Relaxed structures from a DFT study of interstitial Si in SiC (F-43m)

They can include metastable forms and reference structures, such as a clean host or a free molecule. Learned potentials proposed many of the starting structures, and made any amorphous part.

A periodic cell (C256Si257, charge +4), relaxed in r2SCAN:
513
Lattice="0 17.4268 0 -17.4268 0 0 0 0 17.4268" pbc="T T T"
Si -10.892 1.964 0
Si -6.496 2.157 0.005
Si -2.179 2.175 0
Si -13.285 4.357 0
Si -10.892 4.357 0
Si -8.499 4.357 0
Si -4.342 4.357 0
Si -0.015 4.357 0
Si -2.179 6.539 0
Si -15.288 6.557 0.005
Si -10.892 6.75 0
Si -4.347 8.723 -0.001
Si -0.01 8.722 0.001
Si -13.092 8.753 0.005
Si -15.258 10.902 0.001
Si -10.892 10.907 0
Si -6.526 10.902 -0.001
Si -2.179 10.896 0
Si -13.074 13.07 0
Si -8.71 13.07 0
Si -4.353 13.07 0
Si -0.004 13.07 0
Si -15.258 15.239 -0.001
Si -10.892 15.234 0
Si -6.527 15.239 0.001
Si -2.179 15.245 0
Si -8.692 17.388 0.005
Si -4.347 17.418 0.001
Si -0.01 17.418 -0.001
C -16.346 1.082 1.092
C -12.001 1.057 1.109
C -7.63 1.095 1.081
C -3.266 1.087 1.089
C -14.193 3.248 1.109
C -9.838 3.303 1.054
C -5.44 3.267 1.09
C -1.091 3.267 1.09
C -16.344 5.447 1.09
C -11.946 5.411 1.054
C -3.266 5.447 1.09
C -7.592 5.466 1.109
C -14.154 7.619 1.081
C -5.439 7.632 1.092
C -1.091 7.626 1.089
C -9.783 7.657 1.109
C -16.337 9.802 1.088
C -11.982 9.809 1.09
C -7.617 9.81 1.092
C -3.266 9.805 1.09
C -14.162 11.983 1.089
C -9.802 11.983 1.09
C -5.444 11.983 1.09
C -1.089 11.981 1.089
C -16.341 14.158 1.09
C -11.982 14.158 1.09
C -7.623 14.158 1.089
C -3.268 14.16 1.089
C -14.167 16.33 1.092
C -9.802 16.332 1.09
C -5.447 16.339 1.088
C -1.091 16.335 1.09
Si -8.671 2.136 2.221
Si -13.09 2.159 2.197
Si -4.344 2.172 2.185
Si -0.012 2.174 2.183
Si -15.288 4.362 2.2
Si -6.496 4.352 2.2
Si -2.179 4.357 2.182
Si -4.346 6.54 2.182
Si -0.013 6.542 2.185
Si -13.113 6.578 2.221
Si -8.695 6.554 2.197
Si -15.261 8.726 2.189
Si -6.525 8.724 2.182
Si -2.179 8.719 2.181
Si -10.897 8.753 2.2
Si -13.077 10.905 2.185
Si -8.709 10.903 2.182
Si -4.353 10.896 2.18
Si -0.004 10.895 2.182
Si -15.254 13.071 2.181
Si -10.892 13.07 2.182
Si -6.53 13.07 2.181
Si -2.179 13.07 2.18
Si -13.075 15.237 2.183
Si -8.707 15.236 2.185
Si -4.354 15.245 2.182
Si -0.004 15.245 2.18
Si -15.26 17.416 2.182
Si -10.887 17.388 2.2
Si -6.523 17.415 2.189
Si -2.178 17.422 2.181
Si -10.892 4.357 2.393
C -14.164 1.085 3.271
C -9.811 1.095 3.262
C -5.446 1.09 3.267
C -1.091 1.087 3.269
C -12.001 3.248 3.3
C -16.346 3.264 3.275
C -7.63 3.275 3.262
C -3.266 3.267 3.269
C -14.154 5.438 3.262
C -5.439 5.449 3.274
C -1.091 5.446 3.269
C -9.783 5.466 3.3
C -16.338 7.624 3.267
C -11.974 7.619 3.262
C -7.621 7.628 3.271
C -3.267 7.626 3.269
C -14.159 9.803 3.267
C -9.8 9.81 3.274
C -5.444 9.805 3.27
C -1.089 9.803 3.268
C -16.339 11.981 3.268
C -11.982 11.983 3.269
C -7.623 11.982 3.269
C -3.267 11.982 3.268
C -14.162 14.158 3.269
C -9.803 14.158 3.269
C -5.446 14.16 3.268
C -1.09 14.159 3.268
C -16.34 16.336 3.27
C -11.985 16.33 3.275
C -7.625 16.338 3.267
C -3.268 16.337 3.268
Si -15.26 2.174 4.367
Si -10.887 2.156 4.396
Si -6.523 2.168 4.368
Si -2.178 2.176 4.362
Si -13.093 4.362 4.396
Si -8.692 4.352 4.396
Si -4.347 4.356 4.365
Si -0.01 4.358 4.365
Si -15.261 6.546 4.368
Si -6.525 6.54 4.367
Si -2.179 6.538 4.362
Si -10.897 6.557 4.396
Si -13.081 8.726 4.368
Si -8.709 8.724 4.367
Si -4.353 8.718 4.361
Si -0.005 8.719 4.362
Si -15.254 10.897 4.362
Si -10.893 10.902 4.365
Si -6.531 10.896 4.361
Si -2.179 10.894 4.359
Si -13.073 13.071 4.362
Si -8.711 13.07 4.362
Si -4.355 13.07 4.36
Si -0.003 13.071 4.36
Si -15.253 15.245 4.361
Si -10.891 15.239 4.365
Si -6.53 15.244 4.362
Si -2.178 15.246 4.36
Si -13.075 17.416 4.367
Si -8.703 17.415 4.369
Si -4.352 17.422 4.362
Si -0.004 17.423 4.361
C -16.34 1.087 5.448
C -7.625 1.09 5.446
C -3.268 1.089 5.446
C -5.447 3.269 5.445
C -1.091 3.267 5.448
C -16.337 5.445 5.445
C -3.266 5.447 5.448
C -14.159 7.624 5.446
C -5.444 7.627 5.448
C -1.089 7.625 5.446
C -16.338 9.803 5.446
C -11.98 9.802 5.445
C -7.622 9.805 5.448
C -3.267 9.804 5.447
C -14.16 11.981 5.446
C -9.802 11.983 5.448
C -5.445 11.982 5.447
C -1.09 11.981 5.446
C -16.339 14.159 5.447
C -11.982 14.158 5.448
C -7.624 14.16 5.446
C -3.268 14.159 5.446
C -14.162 16.336 5.448
C -9.804 16.339 5.445
C -5.446 16.337 5.446
C -1.09 16.337 5.447
C -11.985 1.082 5.453
C -14.167 3.264 5.453
C -9.802 3.266 5.452
C -11.983 5.447 5.452
C -7.617 5.449 5.453
C -9.8 7.632 5.453
Si -13.075 2.174 6.546
Si -8.707 2.172 6.547
Si -4.354 2.175 6.538
Si -0.004 2.176 6.539
Si -15.258 4.358 6.545
Si -10.892 4.357 6.55
Si -6.527 4.356 6.545
Si -2.179 4.357 6.539
Si -13.077 6.542 6.547
Si -8.709 6.54 6.546
Si -4.353 6.537 6.539
Si -0.004 6.539 6.538
Si -15.254 8.719 6.54
Si -10.893 8.722 6.545
Si -6.531 8.718 6.539
Si -2.179 8.717 6.537
Si -13.074 10.895 6.538
Si -8.712 10.896 6.539
Si -4.355 10.894 6.537
Si -0.003 10.894 6.537
Si -15.252 13.071 6.537
Si -10.892 13.07 6.539
Si -6.532 13.07 6.537
Si -2.179 13.07 6.537
Si -13.073 15.245 6.539
Si -8.71 15.245 6.538
Si -4.355 15.246 6.537
Si -0.002 15.247 6.537
Si -15.253 17.423 6.539
Si -10.891 17.418 6.545
Si -6.53 17.422 6.54
Si -2.178 17.424 6.537
C -14.162 1.087 7.625
C -9.803 1.087 7.626
C -5.446 1.089 7.624
C -1.09 1.088 7.625
C -16.341 3.267 7.626
C -11.982 3.267 7.626
C -7.623 3.267 7.626
C -3.268 3.267 7.624
C -14.162 5.446 7.626
C -9.802 5.447 7.626
C -5.444 5.447 7.626
C -1.089 5.446 7.624
C -16.339 7.625 7.624
C -11.982 7.626 7.626
C -7.623 7.626 7.625
C -3.267 7.625 7.625
C -14.16 9.803 7.624
C -9.802 9.805 7.626
C -5.445 9.804 7.625
C -1.09 9.803 7.624
C -16.339 11.981 7.624
C -11.982 11.981 7.624
C -7.624 11.982 7.625
C -3.268 11.981 7.624
C -14.161 14.159 7.625
C -9.803 14.16 7.624
C -5.446 14.159 7.624
C -1.09 14.159 7.624
C -16.339 16.337 7.625
C -11.982 16.335 7.626
C -7.624 16.337 7.624
C -3.268 16.337 7.624
Si -15.254 2.176 8.713
Si -10.892 2.175 8.713
Si -6.53 2.176 8.714
Si -2.179 2.176 8.713
Si -13.074 4.357 8.713
Si -8.71 4.357 8.713
Si -4.353 4.357 8.713
Si -0.004 4.357 8.713
Si -15.254 6.538 8.714
Si -10.892 6.539 8.713
Si -6.53 6.538 8.713
Si -2.179 6.538 8.713
Si -13.073 8.719 8.714
Si -8.711 8.719 8.713
Si -4.355 8.717 8.713
Si -0.003 8.717 8.713
Si -15.252 10.894 8.713
Si -10.892 10.896 8.713
Si -6.532 10.895 8.713
Si -2.179 10.894 8.713
Si -13.073 13.07 8.713
Si -8.711 13.07 8.713
Si -4.355 13.07 8.713
Si -0.002 13.07 8.713
Si -15.252 15.246 8.713
Si -10.892 15.245 8.713
Si -6.532 15.246 8.713
Si -2.179 15.247 8.713
Si -13.073 17.422 8.713
Si -8.711 17.422 8.714
Si -4.355 17.424 8.713
Si -0.003 17.424 8.713
C -16.339 1.089 9.803
C -11.982 1.087 9.801
C -7.623 1.088 9.801
C -3.267 1.088 9.802
C -14.162 3.267 9.801
C -9.802 3.267 9.801
C -5.444 3.267 9.801
C -1.089 3.267 9.803
C -16.341 5.447 9.801
C -11.982 5.447 9.801
C -7.623 5.446 9.801
C -3.268 5.446 9.802
C -14.162 7.626 9.801
C -9.803 7.627 9.801
C -5.446 7.625 9.802
C -1.09 7.625 9.802
C -16.339 9.804 9.802
C -11.982 9.805 9.801
C -7.624 9.804 9.802
C -3.268 9.803 9.802
C -14.161 11.982 9.802
C -9.803 11.981 9.802
C -5.446 11.981 9.802
C -1.09 11.981 9.802
C -16.339 14.159 9.802
C -11.982 14.16 9.803
C -7.624 14.159 9.802
C -3.268 14.159 9.802
C -14.16 16.337 9.803
C -9.802 16.335 9.801
C -5.445 16.337 9.802
C -1.09 16.337 9.802
Si -13.077 2.172 10.879
Si -8.709 2.174 10.88
Si -4.353 2.176 10.888
Si -0.004 2.175 10.888
Si -15.258 4.356 10.882
Si -10.892 4.357 10.877
Si -6.526 4.358 10.881
Si -2.179 4.357 10.888
Si -13.075 6.54 10.88
Si -8.707 6.542 10.879
Si -4.353 6.539 10.888
Si -0.004 6.537 10.888
Si -15.253 8.718 10.888
Si -10.891 8.723 10.881
Si -6.53 8.719 10.887
Si -2.178 8.717 10.889
Si -13.073 10.896 10.888
Si -8.71 10.896 10.888
Si -4.354 10.895 10.889
Si -0.002 10.894 10.89
Si -15.252 13.07 10.889
Si -10.892 13.07 10.888
Si -6.532 13.071 10.889
Si -2.179 13.07 10.89
Si -13.074 15.245 10.888
Si -8.712 15.245 10.888
Si -4.355 15.247 10.89
Si -0.003 15.246 10.889
Si -15.254 17.422 10.887
Si -10.893 17.418 10.882
Si -6.531 17.423 10.888
Si -2.179 17.424 10.889
C -14.159 1.09 11.981
C -9.8 1.082 11.973
C -5.444 1.087 11.979
C -1.089 1.089 11.98
C -16.337 3.269 11.982
C -11.982 3.267 11.975
C -7.617 3.265 11.973
C -3.266 3.267 11.978
C -14.167 5.449 11.973
C -9.802 5.447 11.975
C -5.447 5.445 11.981
C -1.091 5.447 11.978
C -16.34 7.627 11.979
C -11.984 7.632 11.973
C -7.625 7.624 11.98
C -3.268 7.625 11.98
C -14.162 9.805 11.979
C -9.804 9.802 11.981
C -5.446 9.803 11.98
C -1.09 9.804 11.98
C -16.339 11.982 11.98
C -11.982 11.983 11.978
C -7.624 11.981 11.98
C -3.268 11.981 11.98
C -14.16 14.16 11.98
C -9.802 14.158 11.978
C -5.445 14.159 11.98
C -1.09 14.159 11.98
C -16.338 16.337 11.98
C -11.98 16.339 11.982
C -7.622 16.336 11.979
C -3.267 16.337 11.98
Si -10.897 2.157 13.031
Si -13.092 4.352 13.031
Si -8.692 4.362 13.031
Si -10.887 6.557 13.031
Si -15.261 2.168 13.058
Si -6.525 2.174 13.059
Si -2.179 2.176 13.065
Si -4.347 4.358 13.061
Si -0.01 4.356 13.061
Si -15.259 6.54 13.059
Si -6.523 6.546 13.058
Si -2.178 6.538 13.065
Si -13.075 8.724 13.059
Si -8.703 8.726 13.058
Si -4.352 8.719 13.065
Si -0.004 8.718 13.066
Si -15.253 10.896 13.066
Si -10.891 10.902 13.061
Si -6.53 10.897 13.065
Si -2.178 10.894 13.067
Si -13.073 13.07 13.065
Si -8.711 13.071 13.065
Si -4.355 13.071 13.067
Si -0.003 13.07 13.067
Si -15.254 15.244 13.065
Si -10.893 15.239 13.061
Si -6.531 15.245 13.066
Si -2.179 15.246 13.067
Si -13.081 17.415 13.058
Si -8.709 17.416 13.059
Si -4.353 17.423 13.066
Si -0.005 17.422 13.065
C -9.783 3.248 14.126
C -12.001 5.466 14.126
C -16.338 1.09 14.159
C -11.974 1.095 14.165
C -7.621 1.086 14.155
C -3.267 1.088 14.157
C -14.154 3.275 14.165
C -5.439 3.265 14.152
C -1.091 3.267 14.157
C -16.345 5.449 14.152
C -7.63 5.439 14.165
C -3.266 5.446 14.157
C -14.163 7.628 14.155
C -9.81 7.619 14.165
C -5.446 7.624 14.159
C -1.091 7.626 14.157
C -16.34 9.805 14.157
C -11.984 9.81 14.152
C -7.625 9.803 14.159
C -3.268 9.803 14.158
C -14.162 11.982 14.157
C -9.803 11.983 14.157
C -5.446 11.981 14.158
C -1.09 11.982 14.158
C -16.339 14.16 14.159
C -11.982 14.158 14.157
C -7.623 14.158 14.157
C -3.267 14.159 14.158
C -14.159 16.338 14.159
C -9.8 16.33 14.152
C -5.444 16.336 14.157
C -1.089 16.337 14.159
Si -10.892 4.357 15.034
Si -13.113 2.136 15.205
Si -8.695 2.16 15.229
Si -4.346 2.174 15.244
Si -0.013 2.172 15.242
Si -15.288 4.352 15.226
Si -6.496 4.362 15.226
Si -2.179 4.357 15.244
Si -4.344 6.542 15.242
Si -0.011 6.54 15.244
Si -13.089 6.554 15.229
Si -8.671 6.578 15.205
Si -15.259 8.724 15.244
Si -6.523 8.726 15.238
Si -2.178 8.719 15.245
Si -10.887 8.753 15.226
Si -13.075 10.903 15.244
Si -8.707 10.905 15.242
Si -4.353 10.896 15.245
Si -0.004 10.896 15.246
Si -15.254 13.07 15.245
Si -10.892 13.07 15.244
Si -6.53 13.071 15.245
Si -2.179 13.07 15.246
Si -13.077 15.236 15.242
Si -8.709 15.238 15.244
Si -4.353 15.245 15.246
Si -0.004 15.245 15.245
Si -15.261 17.415 15.238
Si -10.897 17.388 15.226
Si -6.525 17.416 15.244
Si -2.179 17.422 15.245
C -14.154 1.095 16.345
C -9.783 1.057 16.318
C -5.439 1.082 16.334
C -1.091 1.087 16.337
C -7.592 3.248 16.318
C -16.344 3.266 16.336
C -3.266 3.267 16.337
C -5.44 5.447 16.336
C -1.091 5.447 16.337
C -14.192 5.466 16.318
C -16.345 7.632 16.334
C -7.63 7.619 16.345
C -3.266 7.626 16.337
C -12.001 7.657 16.318
C -14.167 9.81 16.334
C -9.802 9.809 16.336
C -5.447 9.802 16.338
C -1.091 9.805 16.337
C -16.341 11.983 16.337
C -11.982 11.983 16.337
C -7.623 11.983 16.337
C -3.268 11.981 16.337
C -14.162 14.158 16.337
C -9.802 14.158 16.337
C -5.444 14.158 16.337
C -1.089 14.16 16.337
C -16.337 16.339 16.339
C -11.983 16.332 16.336
C -7.617 16.33 16.334
C -3.266 16.335 16.337
C -11.946 3.303 16.373
C -9.838 5.411 16.373
Si -15.288 2.156 17.422
Si -6.496 6.557 17.421
Si -8.692 8.753 17.421
Si -13.093 17.388 17.422
